Relaxed crystal structures

Be10Al2C5N2 (R3m), relaxed in r2SCAN:
{"group": "R3m", "cell": {"a": 3.063, "c": 105.593}, "sites": [["N", "3a", 0, 0, 0], ["N", "3a", 0, 0, 0.5949], ["N", "3a", 0, 0, 0.9522], ["N", "3a", 0, 0, 0.6428], ["Al", "3a", 0, 0, 0.5774], ["Al", "3a", 0, 0, 0.9347], ["Al", "3a", 0, 0, 0.6253], ["Al", "3a", 0, 0, 0.9827], ["C", "3a", 0, 0, 0.6888], ["C", "3a", 0, 0, 0.3792], ["C", "3a", 0, 0, 0.0695], ["C", "3a", 0, 0, 0.7598], ["C", "3a", 0, 0, 0.4501], ["C", "3a", 0, 0, 0.1404], ["C", "3a", 0, 0, 0.8307], ["C", "3a", 0, 0, 0.521], ["C", "3a", 0, 0, 0.2113], ["C", "3a", 0, 0, 0.9017], ["Be", "3a", 0, 0, 0.6699], ["Be", "3a", 0, 0, 0.361], ["Be", "3a", 0, 0, 0.0514], ["Be", "3a", 0, 0, 0.7417], ["Be", "3a", 0, 0, 0.432], ["Be", "3a", 0, 0, 0.1223], ["Be", "3a", 0, 0, 0.8126], ["Be", "3a", 0, 0, 0.5029], ["Be", "3a", 0, 0, 0.1932], ["Be", "3a", 0, 0, 0.8835], ["Be", "3a", 0, 0, 0.0158], ["Be", "3a", 0, 0, 0.7062], ["Be", "3a", 0, 0, 0.3966], ["Be", "3a", 0, 0, 0.0869], ["Be", "3a", 0, 0, 0.7772], ["Be", "3a", 0, 0, 0.4675], ["Be", "3a", 0, 0, 0.1578], ["Be", "3a", 0, 0, 0.8481], ["Be", "3a", 0, 0, 0.5384], ["Be", "3a", 0, 0, 0.2287]]}

Be10Al2C5N2 (P-3m1), relaxed in r2SCAN:
{"group": "P-3m1", "cell": {"a": 3.055, "c": 17.73}, "sites": [["C", "1a", 0, 0, 0], ["Al", "2d", "1/3", "2/3", 0.0572], ["N", "2d", "1/3", "2/3", 0.1582], ["Be", "2c", 0, 0, 0.1807], ["Be", "2d", "1/3", "2/3", 0.2545], ["C", "2c", 0, 0, 0.2887], ["Be", "2d", "1/3", "2/3", 0.676], ["Be", "2c", 0, 0, 0.3945], ["C", "2d", "1/3", "2/3", 0.5704], ["Be", "2d", "1/3", "2/3", 0.4648]]}
